Relaxed structures from a DFT study of interstitial H near the interface of amorphous Al2O3 on amorphous In3GaZn2O8

They can include metastable forms and reference structures, such as a clean host or a free molecule. Learned potentials proposed many of the starting structures, and made any amorphous part.

A periodic cell (Al52Ga10HIn30O158Zn20, net moment 1 μB), relaxed in r2SCAN:
271
Lattice="11 0 0 0 11 0 0 0 26.1985" pbc="T T T"
O 0.318 10.071 0.181
In 8.2 3.578 0.286
O 7.613 9.589 0.263
In 2.569 3.761 0.644
Zn 3.506 0.348 0.712
O 5.571 7.289 0.657
Zn 7.803 0.534 1.043
Ga 5.746 5.374 1.02
O 5.979 3.199 1.074
O 9.313 5.06 1.079
In 3.479 7.496 1.094
O 1.317 7.76 1.146
In 9.43 9.016 1.066
O 3.872 5.259 1.389
In 0.125 6.015 1.414
O 9.034 2.118 1.608
Zn 10.967 2.371 1.607
H 5.701 10.537 1.666
O 3.332 9.708 1.767
O 3.302 2.016 1.898
Zn 1.351 9.721 1.936
O 6.144 0.208 2.203
O 1.023 3.881 2.251
O 9.439 7.436 2.403
O 0.865 0.758 2.565
O 8.894 10.502 2.554
In 5.323 2.164 2.72
O 6.531 5.644 2.735
Zn 8.467 5.659 2.725
O 3.845 7.241 3.179
Zn 4.129 5.19 3.411
Ga 2.361 1.507 3.468
Zn 8.813 2.662 3.494
Ga 10.36 0.036 3.554
O 0.54 6.433 3.591
O 0.256 9.384 3.632
In 4.139 9.332 3.717
O 7.101 1.871 3.898
O 9.409 4.412 4.011
Ga 10.184 7.671 4.125
O 6.126 8.928 4.06
O 3.668 0.374 4.222
O 4.739 3.525 4.163
In 7.296 10.636 4.242
In 0.631 4.346 4.3
Zn 2.242 7.05 4.348
O 9.991 1.478 4.574
In 6.442 6.884 4.564
O 2.642 5.221 4.795
O 1.781 2.511 4.894
O 8.537 7.117 5.013
O 2.867 8.651 5.301
Zn 1.108 9.456 5.428
In 6.304 2.866 5.601
O 8.905 10.12 5.582
O 6.856 4.978 5.669
O 10.85 8.017 5.899
O 6.367 0.442 6.011
Zn 4.335 0.484 6.059
In 8.964 4.921 6.079
In 3.121 3.89 6.231
O 5.171 6.949 6.248
O 0.119 4.812 6.279
In 9.189 1.018 6.5
Zn 1.206 1.558 6.559
O 4.513 2.364 6.593
O 8.112 2.908 6.731
In 8.902 8.357 6.894
O 1.117 10.633 6.9
Zn 0.396 6.51 7.102
In 3.882 8.21 7.189
Zn 5.87 5.478 7.305
O 10.618 2.055 7.473
O 4.296 10.272 7.614
O 9.372 6.363 7.663
O 2.132 2.813 7.762
O 1.779 7.715 7.911
O 7.175 8.703 8.01
In 6.444 10.723 8.034
O 4.171 4.718 8.057
Ga 0.928 9.429 8.258
O 8.379 0.532 8.401
In 4.012 2.521 8.702
O 10.172 9.088 8.797
O 5.952 1.685 8.914
In 7.779 2.752 8.852
O 6.822 4.802 8.907
In 0.371 3.004 9.12
Zn 8.628 5.571 9.273
O 4.385 8.005 9.282
O 9.434 3.824 9.734
Zn 2.267 7.476 9.864
O 1.815 9.622 9.871
In 3.954 10.094 9.884
O 3.251 1.062 10.003
In 4.819 5.2 10.045
In 6.576 8.146 9.96
In 9.239 0.054 10.224
O 6.082 10.198 10.207
O 10.846 1.311 10.364
O 1.811 3.727 10.417
O 8.506 7.162 10.437
Ga 10.155 8.017 10.367
Zn 1.488 0.418 10.671
O 4.625 3.239 10.709
O 0.526 6.875 10.667
Zn 5.951 1.63 10.927
O 7.943 1.663 10.897
O 3.203 6.28 11.08
O 6.022 6.454 11.187
O 9.852 9.486 11.537
Ga 2.996 2.733 11.563
In 9.228 2.941 11.882
In 1.421 5.283 11.887
O 3.739 9.516 12.009
Zn 7.873 6.357 12.173
O 2.094 1.278 12.321
In 4.494 7.454 12.308
O 10.819 4.008 12.493
O 5.291 1.222 12.685
O 7.976 4.517 12.668
O 6.26 8.566 12.661
Zn 5.518 10.338 12.77
O 2.895 4.049 12.86
O 10.009 1.375 13.297
Ga 9.919 8.937 13.315
O 8.7 7.535 13.526
Ga 0.831 1.431 13.605
In 2.449 9.456 13.631
O 0.621 8.355 13.736
O 3.391 7.524 14.003
O 0.924 5.636 14.082
Ga 5.883 2.019 14.204
Al 10.954 4.207 14.224
O 5.661 3.868 14.262
Al 7.485 4.184 14.323
Zn 3.825 4.455 14.385
O 7.694 2.39 14.482
In 7.132 8.52 14.573
O 1.298 10.93 14.563
O 6.34 10.463 14.662
O 0.925 2.849 14.763
O 9.388 9.904 14.826
Al 0.75 7.087 14.971
In 9.155 1.063 15.22
O 9.47 4.444 15.193
O 7.273 5.674 15.382
O 3.077 9.397 15.707
Al 3.637 7.646 15.844
O 5.237 1.568 15.934
O 4.034 5.773 15.891
O 10.21 7.252 15.88
O 5.614 7.684 15.924
Al 8.947 5.998 16.001
O 1.923 6.918 16.243
Al 1.822 10.524 16.249
Al 6.139 0.064 16.285
O 3 3.534 16.28
Al 9.758 8.955 16.32
Al 5.745 5.858 16.395
Al 1.228 2.642 16.531
O 8.073 8.43 16.623
O 10.387 2.053 16.717
Al 2.364 5.208 16.679
O 7.825 0.386 16.788
O 2.068 1.137 16.861
Al 4.526 2.873 16.949
O 0.283 9.729 16.919
O 0.643 4.345 17.008
O 5.706 4.193 17.233
Al 9.757 3.631 17.299
O 5.49 9.853 17.386
Al 6.518 8.28 17.482
O 8.868 5.215 17.596
O 8.019 2.916 17.774
O 3.857 7.763 17.86
O 6.58 6.428 17.968
Al 7.236 4.474 18.119
O 2.583 10.265 18.212
Al 7.897 1.265 18.317
Al 4.077 9.418 18.334
O 4.178 2.045 18.445
O 2.535 5.322 18.436
Al 2.52 1.143 18.694
O 1.417 2.606 18.746
Al 0.822 9.645 18.652
Al 2.684 6.985 18.928
Al 1.075 4.405 19.049
O 6.447 0.656 19.148
O 10.184 3.533 19.127
O 1.306 8.03 19.149
O 6.801 8.583 19.237
O 10.125 9.13 19.24
O 9.301 0.924 19.344
O 0.022 5.798 19.424
O 0.774 0.25 19.509
Al 10.857 1.894 19.476
Al 7.182 6.851 19.686
O 7.458 4.776 19.873
Al 9.407 5.076 19.894
Al 10.634 7.478 19.888
Al 5.04 1.594 19.953
O 8.894 6.851 20.02
O 4.508 9.41 20.129
Al 9.442 10.391 20.229
Al 6.351 10.048 20.265
O 3.306 0.929 20.401
O 3.392 6.831 20.539
O 5.856 2.897 20.949
O 1.805 4.349 20.88
O 5.896 6.45 20.866
O 7.94 10.258 21.05
O 0.418 1.947 21.224
Al 6.096 4.698 21.314
Al 4.789 7.821 21.284
Al 0.936 0.235 21.405
O 5.535 0.422 21.368
O 2.047 9.856 21.518
Al 3.761 10.528 21.468
O 9.804 4.671 21.588
Al 2.904 5.537 21.625
O 0.115 7.477 21.602
O 10.393 10.449 21.688
O 6.13 8.839 21.966
Al 1.333 3.134 22.067
O 4.325 4.63 22.205
Al 6.455 1.748 22.266
Al 1.671 8.186 22.364
Al 0.065 5.792 22.485
O 8.121 2.335 22.644
O 3.591 8.304 22.58
Al 7.526 9.613 22.636
O 7.137 4.91 22.831
O 1.84 6.336 22.786
Al 8.78 4.144 22.941
O 2.726 2.454 22.996
O 0.593 4.075 23.318
O 3.943 10.938 23.276
O 0.969 0.451 23.393
O 8.965 8.947 23.429
Al 10.438 10.04 23.38
O 7.011 0.126 23.549
Al 4.108 3.447 23.51
O 5.548 2.418 23.674
O 9.755 5.93 23.715
O 0.716 8.839 23.838
Al 2.607 0.888 23.851
O 4.952 6.464 24.111
Al 8.446 1.468 24.181
Al 6.529 5.858 24.228
Al 4.119 7.951 24.21
Al 5.38 10.836 24.343
Al 9.217 7.43 24.372
O 9.778 0.341 24.527
O 9.295 3.419 24.563
O 7.519 7.231 24.822
O 5.366 9.139 24.809
Al 0.028 3.86 24.952
Al 0.456 0.624 25.325
O 3.983 3.417 25.292
O 2.789 8.098 25.345
O 2.257 0.662 25.524
O 7.418 1.802 25.596
Al 5.599 2.486 25.593
O 6.635 4.792 25.625
Al 0.991 8.425 25.595
O 5.038 0.778 25.781
O 10.256 7.732 25.765
O 0.339 2.33 25.859
Al 6.555 8.335 25.853
O 1.008 4.948 25.957

A periodic cell (Al52Ga10HIn30O158Zn20, charge -1), relaxed in r2SCAN:
271
Lattice="11 0 0 0 11 0 0 0 26.1985" pbc="T T T"
O 7.439 9.728 -0.002
O 0.69 10.24 0.033
In 8.285 3.531 0.281
O 5.362 7.054 0.411
In 2.517 3.653 0.559
Zn 3.515 0.368 0.733
Zn 6.892 0.332 0.85
O 9.331 5.141 0.977
Ga 5.666 5.243 1.005
O 5.946 3.185 1.119
In 3.39 7.423 1.07
H 7.529 7.561 1.096
O 1.28 7.782 1.156
In 8.905 8.819 1.236
O 3.796 5.14 1.442
In 0.173 6.013 1.509
Zn 10.952 2.47 1.575
O 9.074 2.223 1.694
O 3.25 9.709 1.699
O 3.28 2.036 1.948
Zn 1.272 9.761 1.881
O 1.003 3.962 2.293
O 5.816 0.127 2.471
O 0.798 0.822 2.526
O 9.558 7.329 2.539
Zn 8.444 5.66 2.639
O 8.783 10.418 2.618
O 6.504 5.62 2.719
In 5.319 2.15 2.786
O 3.938 7.273 3.123
Ga 10.294 0.061 3.45
Zn 4.1 5.15 3.392
Ga 2.285 1.521 3.457
Zn 8.844 2.73 3.52
In 4.285 9.467 3.509
O 0.258 9.445 3.645
O 0.662 6.504 3.703
O 7.142 1.963 3.955
O 9.438 4.494 4.021
O 6.159 8.897 4.146
O 4.709 3.512 4.243
Ga 10.262 7.706 4.204
In 7.243 10.694 4.183
O 3.439 0.315 4.302
In 0.657 4.418 4.337
Zn 2.392 7.117 4.336
O 9.993 1.454 4.572
In 6.439 6.872 4.552
O 1.759 2.56 4.895
O 2.696 5.274 4.851
O 8.554 7.135 5.09
O 3.008 8.707 5.255
Zn 1.246 9.512 5.342
In 6.316 2.856 5.647
O 8.796 10.145 5.641
O 6.851 4.977 5.68
Zn 4.269 0.468 6.04
O 6.294 0.459 5.985
O 10.885 8.129 5.961
In 8.959 5.011 6.059
In 3.181 3.849 6.171
O 0.105 4.835 6.327
O 5.237 6.967 6.304
In 9.181 1.035 6.468
Zn 1.212 1.563 6.53
O 4.519 2.334 6.636
O 8.148 2.939 6.752
In 8.874 8.405 6.891
O 1.253 10.639 6.867
Zn 0.408 6.559 7.081
In 3.923 8.252 7.154
Zn 5.887 5.477 7.324
O 10.649 1.918 7.541
O 4.297 10.302 7.647
O 2.134 2.844 7.732
O 9.389 6.428 7.688
O 1.818 7.739 7.896
In 6.429 10.761 8.006
O 4.203 4.712 8.086
O 7.188 8.757 8.082
Ga 0.956 9.448 8.204
O 8.359 0.554 8.378
In 4.002 2.554 8.715
O 10.199 9.164 8.811
O 5.956 1.716 8.912
In 7.797 2.762 8.853
O 6.856 4.813 8.927
In 0.401 3.021 9.088
Zn 8.655 5.594 9.269
O 4.384 8.043 9.29
O 9.469 3.84 9.698
Zn 2.317 7.491 9.831
O 1.812 9.661 9.845
In 3.941 10.125 9.878
O 3.244 1.101 10.031
In 6.581 8.206 10.01
In 9.298 0.053 10.139
In 4.872 5.188 10.061
O 6.054 10.259 10.235
Ga 10.188 8.043 10.35
O 10.846 1.365 10.412
O 1.862 3.717 10.39
O 8.532 7.195 10.435
O 0.563 6.899 10.633
Zn 1.477 0.431 10.682
O 4.659 3.239 10.732
Zn 5.983 1.599 10.916
O 7.976 1.641 10.871
O 3.233 6.282 11.069
O 6.04 6.482 11.186
O 9.873 9.513 11.521
Ga 3.025 2.71 11.564
In 9.279 2.912 11.83
In 1.46 5.282 11.841
O 3.725 9.532 12.016
Zn 7.911 6.342 12.144
O 2.099 1.268 12.344
In 4.493 7.477 12.299
O 10.87 3.991 12.417
O 7.963 4.483 12.563
O 6.26 8.595 12.635
O 5.296 1.244 12.687
Zn 5.514 10.361 12.771
O 2.903 4.035 12.859
O 10.02 1.399 13.32
Ga 9.923 8.961 13.297
O 8.701 7.558 13.491
Ga 0.839 1.434 13.629
O 0.625 8.373 13.726
In 2.453 9.476 13.652
O 0.93 5.651 14.02
O 3.407 7.532 14.006
Al 10.967 4.214 14.142
Ga 5.881 2.059 14.202
O 5.684 3.904 14.227
Al 7.542 4.203 14.257
Zn 3.848 4.489 14.363
O 7.691 2.404 14.483
In 7.127 8.509 14.559
O 1.299 10.941 14.601
O 6.341 10.453 14.662
O 0.92 2.876 14.765
O 9.406 9.919 14.816
Al 0.752 7.082 14.939
O 9.431 4.51 14.96
In 9.139 1.078 15.227
O 7.271 5.701 15.322
O 3.054 9.386 15.721
O 10.205 7.246 15.845
O 5.231 1.573 15.926
O 4.043 5.763 15.898
Al 8.966 5.957 15.916
Al 3.638 7.639 15.853
O 5.616 7.68 15.92
O 1.917 6.89 16.219
Al 6.137 0.065 16.282
O 2.991 3.525 16.308
Al 9.761 8.951 16.3
Al 1.81 10.517 16.294
Al 5.769 5.847 16.372
Al 1.211 2.646 16.533
O 8.073 8.466 16.606
O 10.37 2.071 16.719
Al 2.364 5.197 16.696
O 7.817 0.396 16.799
O 2.031 1.139 16.903
Al 4.523 2.863 16.967
O 0.263 9.721 16.961
O 0.622 4.327 17.059
O 5.729 4.176 17.218
Al 9.763 3.578 17.449
O 5.481 9.85 17.377
O 8.867 5.148 17.486
Al 6.527 8.284 17.47
O 3.851 7.765 17.849
O 8.027 2.876 17.86
O 6.614 6.415 17.946
Al 7.26 4.458 18.11
O 2.574 10.252 18.223
Al 7.901 1.217 18.365
O 2.53 5.327 18.449
Al 4.084 9.416 18.354
O 4.182 2.019 18.459
Al 2.507 1.13 18.743
Al 0.817 9.642 18.706
O 1.408 2.601 18.811
Al 2.697 6.991 18.935
Al 1.087 4.403 19.094
O 1.301 8.007 19.148
O 6.451 0.595 19.177
O 10.167 3.517 19.244
O 6.823 8.574 19.22
O 10.149 9.13 19.334
O 9.315 0.903 19.395
O 10.998 5.771 19.468
O 0.791 0.248 19.576
Al 10.874 1.876 19.569
Al 7.198 6.848 19.671
O 7.498 4.761 19.863
Al 10.649 7.463 19.932
Al 5.043 1.534 19.966
Al 9.41 5.074 20.039
O 8.899 6.846 20.054
O 4.519 9.381 20.135
Al 6.363 9.997 20.302
Al 9.47 10.39 20.321
O 3.333 0.878 20.424
O 3.416 6.835 20.531
O 5.91 6.418 20.821
O 5.909 2.84 20.919
O 1.8 4.36 20.881
O 7.952 10.228 21.098
O 0.424 1.956 21.298
Al 6.093 4.665 21.269
Al 4.809 7.773 21.314
O 5.538 0.367 21.402
Al 0.959 0.247 21.527
O 2.039 9.844 21.543
Al 3.768 10.456 21.536
Al 2.93 5.533 21.596
O 0.152 7.442 21.633
O 9.749 4.731 21.758
O 10.406 10.479 21.789
O 6.161 8.783 21.933
Al 1.367 3.155 22.1
O 4.353 4.587 22.079
Al 6.422 1.7 22.27
Al 1.696 8.195 22.407
Al 0.153 5.819 22.601
O 3.631 8.367 22.582
O 8.123 2.162 22.692
Al 7.534 9.519 22.664
O 7.13 4.806 22.781
O 1.946 6.36 22.789
O 2.811 2.506 22.927
Al 8.677 3.896 22.899
O 0.68 4.124 23.337
O 8.975 8.882 23.436
O 3.972 10.945 23.354
O 1.097 0.51 23.452
Al 4.158 3.511 23.473
Al 10.419 9.984 23.468
O 6.992 0.016 23.6
O 5.563 2.435 23.648
O 0.721 8.826 23.84
Al 2.717 1.022 23.89
O 4.978 6.396 23.866
O 10.201 6.068 24.064
Al 8.333 1.195 24.224
Al 6.53 5.767 24.191
Al 4.112 7.844 24.216
Al 5.382 10.71 24.435
O 9.829 0.335 24.53
O 9.252 3.636 24.543
Al 9.265 7.445 24.508
O 7.532 7.124 24.758
O 5.343 9.01 24.832
Al 10.938 4.192 24.933
O 4.029 3.51 25.245
Al 0.544 0.796 25.299
O 2.749 8.015 25.309
O 6.561 4.615 25.547
O 2.378 1.155 25.573
O 7.413 1.81 25.596
Al 5.651 2.617 25.555
Al 0.973 8.531 25.631
O 5.131 0.791 25.823
O 0.246 2.51 25.816
O 10.147 8.079 25.884
Al 6.566 8.179 25.925
O 1.082 5.04 26.011

A periodic cell (Al52Ga10HIn30O158Zn20, charge -1), relaxed in r2SCAN:
271
Lattice="11 0 0 0 11 0 0 0 26.1985" pbc="T T T"
O 7.579 9.479 0.195
O 0.31 10.065 0.223
In 8.246 3.515 0.354
In 2.528 3.75 0.641
Zn 6.867 0.17 0.811
Zn 3.562 0.359 0.761
Ga 5.637 5.153 0.959
O 9.232 5.182 0.973
In 3.599 7.561 1.086
In 9.393 9.135 1.069
O 5.955 3.199 1.155
O 1.374 7.734 1.161
H 5.413 8.666 1.241
In 0.092 6.065 1.395
O 3.802 5.193 1.473
Zn 0.025 2.439 1.637
O 9.158 2.263 1.713
O 3.172 9.767 1.79
O 3.265 2.057 1.912
Zn 1.277 9.69 1.982
O 1.006 4.002 2.275
O 9.444 7.508 2.394
O 5.833 0.133 2.468
O 0.827 0.82 2.586
O 6.494 5.798 2.575
Zn 8.426 5.755 2.643
O 8.833 10.531 2.59
In 5.296 2.135 2.808
O 3.983 7.281 3.163
Zn 4.074 5.199 3.419
Ga 10.297 0.125 3.524
Ga 2.317 1.551 3.472
Zn 8.843 2.777 3.522
In 4.33 9.521 3.502
O 0.567 6.55 3.615
O 0.203 9.462 3.651
O 7.14 2.009 3.938
O 9.405 4.562 3.986
Ga 10.172 7.754 4.114
O 4.704 3.562 4.216
Zn 2.324 7.164 4.245
In 7.268 10.738 4.162
O 3.579 0.433 4.267
In 0.628 4.473 4.307
O 6.14 8.977 4.29
In 6.37 6.919 4.516
O 10.008 1.549 4.609
O 2.632 5.329 4.84
O 1.758 2.603 4.885
O 8.507 7.172 5
O 2.954 8.758 5.188
Zn 1.178 9.494 5.372
In 6.307 2.901 5.637
O 6.826 5.026 5.632
O 8.847 10.201 5.584
O 10.827 8.119 5.903
Zn 4.313 0.522 6.043
O 6.36 0.542 6.002
In 8.93 5.046 6.033
In 3.141 3.906 6.178
O 0.076 4.866 6.295
O 5.149 6.952 6.256
In 9.144 1.088 6.477
Zn 1.172 1.609 6.516
O 4.507 2.395 6.621
O 8.128 3.003 6.753
In 8.855 8.438 6.834
O 1.203 10.674 6.854
Zn 0.377 6.59 7.053
In 3.883 8.29 7.095
Zn 5.858 5.506 7.296
O 10.621 1.967 7.543
O 9.344 6.459 7.645
O 4.297 10.327 7.605
O 2.112 2.87 7.727
O 1.78 7.784 7.857
O 7.162 8.768 8.004
In 6.423 10.784 8.008
O 4.173 4.738 8.069
Ga 0.931 9.496 8.211
O 8.35 0.579 8.382
In 3.982 2.57 8.705
O 10.175 9.192 8.799
O 5.943 1.74 8.917
In 7.779 2.796 8.856
O 6.829 4.849 8.895
In 0.383 3.042 9.104
Zn 8.642 5.617 9.243
O 4.362 8.056 9.225
O 9.447 3.87 9.7
Zn 2.294 7.516 9.798
O 1.804 9.676 9.84
In 6.561 8.188 9.931
In 3.94 10.125 9.868
O 3.248 1.096 9.999
In 4.832 5.218 10.039
In 9.286 0.077 10.149
O 6.06 10.233 10.197
Ga 10.166 8.068 10.339
O 10.849 1.373 10.403
O 1.855 3.753 10.385
O 8.512 7.216 10.407
O 0.538 6.914 10.598
Zn 1.491 0.459 10.681
O 4.636 3.266 10.72
Zn 5.963 1.643 10.921
O 7.963 1.668 10.872
O 3.212 6.324 11.045
O 6.022 6.503 11.149
O 9.865 9.528 11.519
Ga 3.01 2.77 11.579
In 1.441 5.325 11.839
In 9.258 2.93 11.854
O 3.727 9.536 12.007
Zn 7.89 6.378 12.133
O 2.108 1.312 12.333
In 4.492 7.479 12.302
O 10.873 3.986 12.407
O 7.957 4.518 12.569
O 5.303 1.242 12.682
O 6.252 8.582 12.659
Zn 5.522 10.357 12.776
O 2.916 4.105 12.854
O 10.034 1.404 13.319
Ga 9.927 8.97 13.299
O 8.703 7.572 13.479
Ga 0.854 1.443 13.633
O 0.632 8.387 13.726
In 2.47 9.469 13.662
O 0.897 5.681 13.98
O 3.413 7.522 14.012
Al 10.973 4.222 14.134
Ga 5.885 2.056 14.203
O 5.679 3.901 14.227
Al 7.533 4.209 14.259
Zn 3.839 4.487 14.399
O 7.7 2.407 14.45
In 7.13 8.508 14.573
O 1.335 10.954 14.601
O 0.958 2.901 14.748
O 6.357 10.464 14.65
O 9.418 9.921 14.823
Al 0.757 7.09 14.938
O 9.446 4.499 14.977
In 9.143 1.079 15.223
O 7.28 5.693 15.333
O 3.071 9.378 15.726
O 10.208 7.243 15.841
O 5.239 1.57 15.927
O 4.053 5.764 15.929
Al 8.975 5.952 15.928
Al 3.644 7.629 15.871
O 5.624 7.667 15.932
O 1.923 6.881 16.209
Al 6.147 0.061 16.276
O 3.012 3.537 16.323
Al 9.769 8.947 16.308
Al 1.831 10.519 16.307
Al 5.78 5.838 16.393
Al 1.241 2.657 16.517
O 8.078 8.455 16.608
O 10.402 2.072 16.687
Al 2.384 5.214 16.749
O 7.828 0.387 16.785
O 2.054 1.151 16.898
Al 4.534 2.849 16.987
O 0.287 9.694 16.954
O 0.659 4.329 17.069
O 5.74 4.161 17.224
Al 9.777 3.569 17.418
O 5.497 9.838 17.352
O 8.886 5.143 17.498
Al 6.531 8.275 17.48
O 8.044 2.862 17.809
O 3.868 7.752 17.889
O 6.628 6.392 17.96
Al 7.274 4.436 18.114
O 2.57 10.246 18.193
Al 4.094 9.428 18.338
Al 7.891 1.214 18.352
O 4.188 2.009 18.478
O 2.556 5.339 18.506
Al 0.847 9.596 18.701
Al 2.517 1.127 18.752
O 1.418 2.587 18.831
Al 1.106 4.386 19.108
Al 2.799 6.982 19.073
O 6.449 0.614 19.168
O 10.174 3.488 19.203
O 1.364 7.984 19.227
O 6.827 8.556 19.223
O 10.163 9.077 19.296
O 9.311 0.864 19.358
O 0.78 0.22 19.546
Al 10.861 1.85 19.538
O 0.013 5.746 19.469
Al 7.199 6.843 19.68
O 7.532 4.683 19.867
Al 10.66 7.428 19.937
Al 5.042 1.514 19.999
Al 9.413 5.029 19.999
O 8.904 6.808 20.049
O 4.514 9.517 20.059
Al 6.309 9.96 20.307
Al 9.431 10.333 20.264
O 3.301 0.895 20.455
O 3.488 6.758 20.689
O 1.794 4.311 20.928
O 5.974 6.328 20.852
O 5.891 2.836 20.972
O 7.927 10.196 21.073
O 0.375 1.906 21.284
Al 6.183 4.607 21.323
O 5.561 0.374 21.415
Al 0.905 0.198 21.455
O 1.99 9.818 21.514
Al 3.742 10.395 21.483
O 9.807 4.644 21.681
Al 2.901 5.458 21.706
O 0.124 7.422 21.655
O 10.359 10.41 21.741
Al 4.928 7.478 21.752
O 6.147 8.782 21.952
Al 1.307 3.091 22.105
Al 6.483 1.679 22.288
O 4.312 4.521 22.257
Al 1.675 8.173 22.406
Al 0.073 5.775 22.578
O 3.559 8.426 22.611
O 8.123 2.298 22.716
Al 7.529 9.559 22.673
O 7.142 4.879 22.867
O 1.87 6.321 22.854
O 2.681 2.377 23.019
Al 8.764 4.116 23.027
O 3.945 10.916 23.299
O 0.95 0.397 23.432
O 0.621 4.064 23.359
Al 10.415 9.986 23.436
Al 4.088 3.313 23.508
O 5.101 6.696 23.461
O 8.947 8.876 23.49
O 7.035 0.077 23.59
O 5.523 2.293 23.686
O 9.772 5.896 23.816
Al 2.588 0.813 23.866
O 0.716 8.809 23.881
Al 4.125 7.98 24.224
Al 8.45 1.42 24.253
Al 6.425 5.841 24.276
Al 5.381 10.834 24.347
Al 9.163 7.373 24.49
O 9.788 0.303 24.584
O 9.318 3.359 24.618
O 5.368 9.127 24.816
Al 0.032 3.851 24.981
O 7.481 7.129 24.953
O 3.97 3.396 25.291
O 2.797 8.053 25.346
Al 0.476 0.603 25.371
O 6.505 4.471 25.446
O 2.294 0.598 25.547
Al 5.676 2.596 25.569
Al 1.001 8.4 25.636
O 7.42 1.763 25.668
O 10.252 7.746 25.832
O 5.148 0.767 25.855
O 0.43 2.331 25.878
O 0.989 4.959 25.967
Al 6.376 8.222 26.013
O 5.305 6.725 26.103
